Relaxed structures: amorphous Fe52B35Co13

A learned potential made each cell by melting and quenching, and DFT then relaxed it at 0 K.

A cell of the glass, with its volume free (35 B, 13 Co and 52 Fe atoms), relaxed in r2SCAN:
100
Lattice="9.7829 0 0 0 9.7829 0 0 0 9.7829" pbc="T T T"
B 6.541 1.872 0.093
Co 2.961 1.44 0.423
B 8.625 4.656 0.409
Fe 4.219 8.964 0.352
B 4.97 1.248 0.453
Fe 1.147 9.223 0.471
Fe 4.422 3.502 0.588
Co 7.341 6.145 0.568
Fe 4.774 6.208 0.762
Fe 8.455 2.337 1.034
Fe 0.587 3.988 1.023
Fe 2.506 5.428 1.098
B 1.123 7.26 1.237
Fe 6.68 0.123 1.323
B 9.381 0.434 1.274
B 2.498 3.175 1.374
B 6.421 7.726 1.433
B 5.949 4.637 1.608
Fe 8.62 8.031 1.583
B 2.56 0.147 1.945
Fe 6.07 2.596 2.077
Co 2.836 7.866 2.093
Co 1.131 1.597 2.159
B 4.873 7.805 2.213
Fe 7.954 4.429 2.298
Fe 4.568 0.091 2.567
Co 3.542 2.142 2.719
B 1.922 3.844 2.822
Fe 4.185 4.389 2.832
Fe 0.601 5.884 2.76
Fe 0.759 8.874 2.822
Fe 6.118 6.19 2.89
B 3.846 6.348 2.966
Fe 8.66 0.612 3.088
B 7.866 2.499 3.161
Fe 6.682 8.525 3.416
Fe 0.019 3.355 3.595
B 8.655 8.34 3.748
Co 6.421 1.177 3.99
B 5.166 2.949 3.974
Fe 8.275 5.985 4.123
Fe 2.609 0.107 4.23
B 0.693 1.185 4.151
Fe 4.516 7.795 4.208
B 0.113 7.286 4.309
Fe 2.158 7.389 4.428
Fe 2.313 5.041 4.491
B 4.3 1.609 4.556
Fe 6.992 3.815 4.603
Fe 2.277 2.638 4.736
B 4.758 9.766 4.662
B 6.336 7.053 4.838
Fe 4.916 5.416 4.938
B 7.814 9.632 4.851
Fe 8.692 1.838 5.097
Fe 0.157 9.186 5.177
B 7.013 5.798 5.797
Co 8.038 7.745 5.752
B 3.864 8.643 5.807
Fe 4.317 3.367 5.907
Co 6.038 9.125 5.993
Fe 0.476 3.691 6.127
Fe 0.344 6.157 6.072
Fe 6.251 1.888 6.191
B 8.379 4.887 6.231
Fe 1.145 1.156 6.367
Fe 3.832 0.891 6.464
B 8.094 3.186 6.521
B 2.513 4.277 6.455
Fe 1.956 8.468 6.545
Co 3.108 6.349 6.622
Fe 8.182 0.286 6.833
Fe 5.613 6.882 6.838
Co 6.408 4.31 7.125
B 9.328 2.092 7.207
Fe 2.708 2.595 7.717
B 1.317 6.809 7.708
Fe 9.665 8.253 7.741
B 7.444 8.379 7.685
Co 7.847 6.284 7.829
Fe 4.154 8.634 7.761
B 0.074 0.53 8.061
Fe 1.527 4.86 8.216
Fe 2.135 0.102 8.327
Co 7.637 2.181 8.268
Fe 5.105 2.535 8.295
Fe 9.031 4.139 8.278
Fe 4.055 4.806 8.257
Fe 6.039 0.301 8.351
B 4.03 0.788 8.609
B 4.472 6.859 8.594
B 5.974 5.833 8.693
Fe 0.64 2.154 9.181
Fe 2.486 7.316 9.233
B 8.28 7.698 9.244
Co 6.235 7.885 9.181
Fe 8.355 0.001 9.374
B 2.417 3.604 9.533
Fe 6.716 4.035 9.579
Fe 0.063 6.334 9.582

A cell of the glass, with its volume free (35 B, 13 Co and 52 Fe atoms), relaxed in r2SCAN:
100
Lattice="9.7615 0 0 0 9.7615 0 0 0 9.7615" pbc="T T T"
Co 1.693 8.336 0.017
Fe 4.841 0.78 0.06
B 5.485 2.847 0.073
Co 1.294 1.849 0.155
Fe 3.718 4.771 0.269
Fe 8.986 7.468 0.372
Co 1.49 6.084 0.537
B 3.319 7.01 0.483
Fe 7.215 9.377 0.784
B 2.223 3.425 0.857
Co 9.717 0.009 1.093
B 8.129 5.097 1.127
B 9.144 1.96 1.262
Fe 0.185 3.858 1.26
Fe 6.092 4.469 1.285
Fe 4.686 8.415 1.319
Fe 2.633 0.103 1.448
Fe 6.963 6.871 1.664
Co 6.389 1.833 1.754
Fe 4.056 2.74 1.805
B 0.697 8.103 1.86
B 4.663 0.65 2.146
Fe 4.441 6.025 2.215
Fe 9.721 6.01 2.223
Fe 2.451 7.266 2.434
Fe 2.315 4.553 2.573
Fe 1.266 2.132 2.665
Fe 8.124 3.577 2.762
B 5.43 7.597 2.995
Fe 8.64 8.376 3
Fe 8.646 1.037 3.08
B 3.132 1.104 3.146
B 5.953 3.321 3.112
Fe 6.427 9.434 3.242
B 0.334 4.242 3.374
B 0.686 7.497 3.511
Co 1.176 9.498 3.54
Fe 3.918 9.019 3.559
B 6.949 1.952 3.68
B 6.927 7.348 3.745
B 3.163 2.699 3.775
Fe 6.529 5.253 3.843
Fe 4.372 4.322 4.022
B 3.212 6.048 3.956
Fe 4.975 1.666 4.084
Fe 8.596 6.214 4.224
Fe 1.24 5.81 4.448
B 8.269 2.456 4.673
B 9.008 9.562 4.731
Fe 1.779 3.601 4.831
Fe 5.012 6.928 4.858
Fe 2.498 7.865 5.001
Co 2.664 1.105 5.157
Fe 0.262 1.614 5.176
Fe 9.146 4.114 5.306
Fe 7.226 0.817 5.42
Fe 6.488 3.303 5.442
Fe 0.05 7.846 5.385
Fe 7.366 8.178 5.564
B 5.347 5.052 5.787
Fe 4.901 9.214 5.804
B 1.192 9.529 5.751
Fe 3.306 5.538 6.022
B 5.434 1.472 6.124
Fe 4.039 3.122 6.167
B 9.552 5.986 6.225
Co 7.249 5.646 6.313
B 1.49 6.605 6.396
B 2.878 9.277 6.538
B 3.65 7.602 6.656
B 1.337 4.959 6.774
Co 1.526 2.941 6.949
Fe 9.046 9.644 6.884
Fe 8.502 2.352 6.984
Fe 3.915 1.038 7.404
Fe 5.714 7.203 7.385
Co 1.409 8.23 7.408
B 7.256 4.058 7.559
Fe 1.399 0.803 7.739
B 3.005 4.308 7.686
Fe 9.217 4.609 7.697
Fe 8.566 7.426 7.672
Fe 6.524 9.725 7.732
Fe 6.065 2.376 7.849
Fe 5.225 4.647 7.962
Fe 2.849 6.347 8.249
B 0.138 2.687 8.499
Fe 3.752 8.617 8.49
B 0.007 8.962 8.782
Fe 3.502 2.721 8.9
Co 1.419 4.229 8.948
Fe 8.702 1.056 9.022
Co 7.406 5.668 9.029
B 2.852 0.69 9.25
B 7.06 7.654 9.188
B 5.645 8.617 9.268
B 6.748 1.451 9.532
Fe 7.843 3.29 9.606
B 9.401 5.345 9.649
Co 5.21 6.58 9.614

A cell of the glass, with its volume free (35 B, 13 Co and 52 Fe atoms), relaxed in r2SCAN:
100
Lattice="9.7956 0 0 0 9.7956 0 0 0 9.7956" pbc="T T T"
B 3.447 2.05 0.076
Fe 0.36 3.924 0.338
Fe 0.781 8.387 0.317
B 4.572 8.91 0.444
B 7.4 2.13 0.473
B 7.275 7.595 0.475
Fe 8.056 9.654 0.511
Co 5.319 7.116 0.649
Co 2.144 5.831 0.675
Fe 5.423 2.215 0.832
Fe 9.124 6.6 0.836
Fe 7.954 4.152 1.045
B 8.989 2.31 1.217
B 1.814 9.675 1.535
Fe 3.757 0.585 1.566
Fe 1.785 2.11 1.62
Fe 5.846 4.782 1.623
B 4.067 5.845 1.611
Fe 3.588 3.652 1.71
B 1.138 7.037 1.901
B 1.564 4.208 1.988
Fe 3.174 7.971 1.95
Fe 6.027 9.072 1.955
Fe 9.778 0.582 2.068
Fe 7.336 6.577 2.385
Fe 7.412 1.814 2.509
B 5.418 1.211 2.794
B 5.525 2.996 2.762
Fe 0.021 5.415 2.823
B 8.001 9.641 2.836
Fe 9.407 8.076 2.933
Fe 9.541 3.059 2.951
Fe 2.639 5.759 3.013
Fe 5.062 6.939 3.196
B 1.574 7.436 3.478
B 1.205 1.766 3.558
Fe 7.385 4.379 3.59
Fe 1.99 9.652 3.626
Fe 3.63 1.979 3.659
B 6.638 0.397 3.832
Fe 4.735 4.538 3.875
Fe 2.056 3.739 4.027
Fe 4.629 9.48 4.14
Fe 7.177 8.292 4.207
B 7.994 2.597 4.399
Fe 9.167 0.827 4.468
B 6.493 6.254 4.611
Fe 5.975 2.192 4.666
Co 3.235 7.559 4.665
Fe 8.601 6.378 4.869
Fe 1.14 5.82 4.952
B 3.078 5.276 5.144
Co 0.788 8.059 5.148
B 5.439 7.729 5.15
Fe 9.644 3.469 5.3
Fe 1.894 1.79 5.458
B 0.887 0.053 5.724
Co 4.831 5.917 5.843
B 2.535 9.168 5.797
Fe 3.968 3.383 5.91
Co 4.138 0.999 6.136
Fe 7.203 4.756 6.065
Fe 6.436 0.012 6.159
Fe 8.732 8.995 6.341
Fe 7.837 2.033 6.413
B 9.68 5.242 6.457
B 5.763 2.093 6.712
B 9.754 7.027 6.697
Fe 6.878 7.198 6.681
Co 1.763 4.213 6.767
Fe 2.487 6.763 6.782
Fe 4.392 8.524 6.75
Fe 0.215 1.355 7.115
B 5.506 4.753 7.444
B 2.818 0.006 7.509
B 3.747 4.834 7.495
B 8.523 5.94 7.54
Co 1.135 8.668 7.54
B 6.705 3.432 7.637
Co 2.591 2.047 7.671
Co 8.953 3.904 7.76
B 8.015 0.257 7.968
Fe 4.805 6.696 8.113
B 0.85 2.899 8.349
Fe 4.678 2.896 8.272
Fe 0.805 6.029 8.423
Co 6.608 1.49 8.526
Fe 8.589 7.792 8.518
B 2.876 5.862 8.611
B 9.573 9.635 8.667
Co 4.271 0.499 8.798
Fe 6.19 8.727 8.754
Fe 3.059 8.064 9.036
Fe 9.06 1.81 9.147
Fe 6.937 5.73 9.053
Fe 2.487 3.779 9.202
B 8.883 5.238 9.223
Fe 1.669 0.708 9.324
B 6.394 3.588 9.427
Co 4.535 4.926 9.544

A cell of the glass, with its volume free (35 B, 13 Co and 52 Fe atoms), relaxed in r2SCAN:
100
Lattice="9.795 0 0 0 9.795 0 0 0 9.795" pbc="T T T"
Fe 1.413 1.562 0.05
Fe 3.985 1.356 0.125
Fe 3.43 3.727 0.095
Fe 0.58 9.007 0.06
B 2.644 9.406 0.092
Fe 9.289 3.403 0.288
Fe 1.695 5.515 0.324
Fe 8.607 0.934 0.374
B 4.705 7.161 0.598
Fe 6.171 5.278 0.658
Fe 8.282 8.15 0.687
B 1.521 3.45 0.907
Co 2.59 7.659 1.169
Fe 4.775 9.176 1.173
B 6.949 9.376 1.477
Co 6.386 1.501 1.582
B 2.673 2.238 1.704
B 6.787 3.535 1.694
B 8.145 2.478 1.79
Fe 0.111 6.781 1.842
B 0.667 4.627 1.863
Co 3.993 5.79 1.902
B 7.783 6.406 1.872
Fe 2.076 0.088 2.008
Co 6.065 7.347 2.032
Fe 4.772 3.257 2.115
Co 8.501 4.593 2.132
B 0.104 9.062 2.172
Fe 0.322 2.364 2.401
B 1.968 6.103 2.452
Fe 4.185 1.077 2.829
Fe 2.476 4.024 2.776
Fe 6.401 5.136 3.137
Fe 8.223 0.759 3.174
Co 3.88 8.084 3.194
Fe 8.284 8.128 3.206
Co 6.022 9.354 3.23
B 0.64 0.308 3.581
B 4.452 4.657 3.628
B 4.909 6.41 3.637
B 8.23 6.045 3.653
Fe 2.153 1.841 3.791
Fe 7.726 3.021 3.874
Fe 0.452 5.231 3.862
Fe 1.319 7.905 3.856
B 2.889 9.613 3.955
Fe 2.881 5.836 4.314
B 5.767 3.67 4.407
Fe 5.834 1.535 4.56
B 1.635 3.659 4.722
Fe 6.58 7.302 4.757
B 7.203 9.409 4.775
B 3.67 1.195 4.923
Fe 0.074 1.929 4.906
Fe 3.783 3.274 5.013
B 4.309 7.239 5.076
Fe 9.298 9.209 5.166
Fe 4.704 9.252 5.305
Fe 7.483 4.918 5.465
Fe 9.045 6.806 5.515
Fe 1.915 0.137 5.65
Fe 5.152 5.324 5.56
B 1.273 6.114 5.619
B 8.27 3.068 5.897
Fe 7.874 1.166 6.029
Fe 0.072 4.28 6.055
Co 1.944 2.431 6.396
Fe 6.135 2.998 6.479
B 2.12 4.556 6.496
Co 1.212 7.978 6.512
Fe 3.101 6.38 6.639
B 6.048 0.831 6.718
B 7.206 6.749 6.805
Fe 7.158 8.847 6.831
Fe 4.147 1.366 6.937
B 9.581 2.367 6.943
B 3.353 8.625 6.929
Fe 5.197 7.314 6.955
B 8.416 5.618 7.308
Fe 3.946 3.816 7.446
B 5.159 9.313 7.386
Fe 9.674 0.271 7.56
Fe 0.665 5.821 7.689
Fe 8.161 3.623 7.926
Fe 6.267 5.167 7.889
Co 2.272 0.216 8.023
Co 8.935 7.627 7.977
B 2.838 2.202 8.31
B 2.557 5.189 8.258
Fe 1.234 3.545 8.394
B 9.471 2.057 8.614
Fe 2.071 7.54 8.61
B 8.116 9.249 8.714
Co 4.139 8.511 8.884
Fe 6.26 0.416 9.03
Co 4.276 5.926 8.952
Fe 6.453 7.622 9.03
Fe 6.021 3.024 9.337
B 0.281 6.976 9.55
Fe 8.44 5.673 9.555
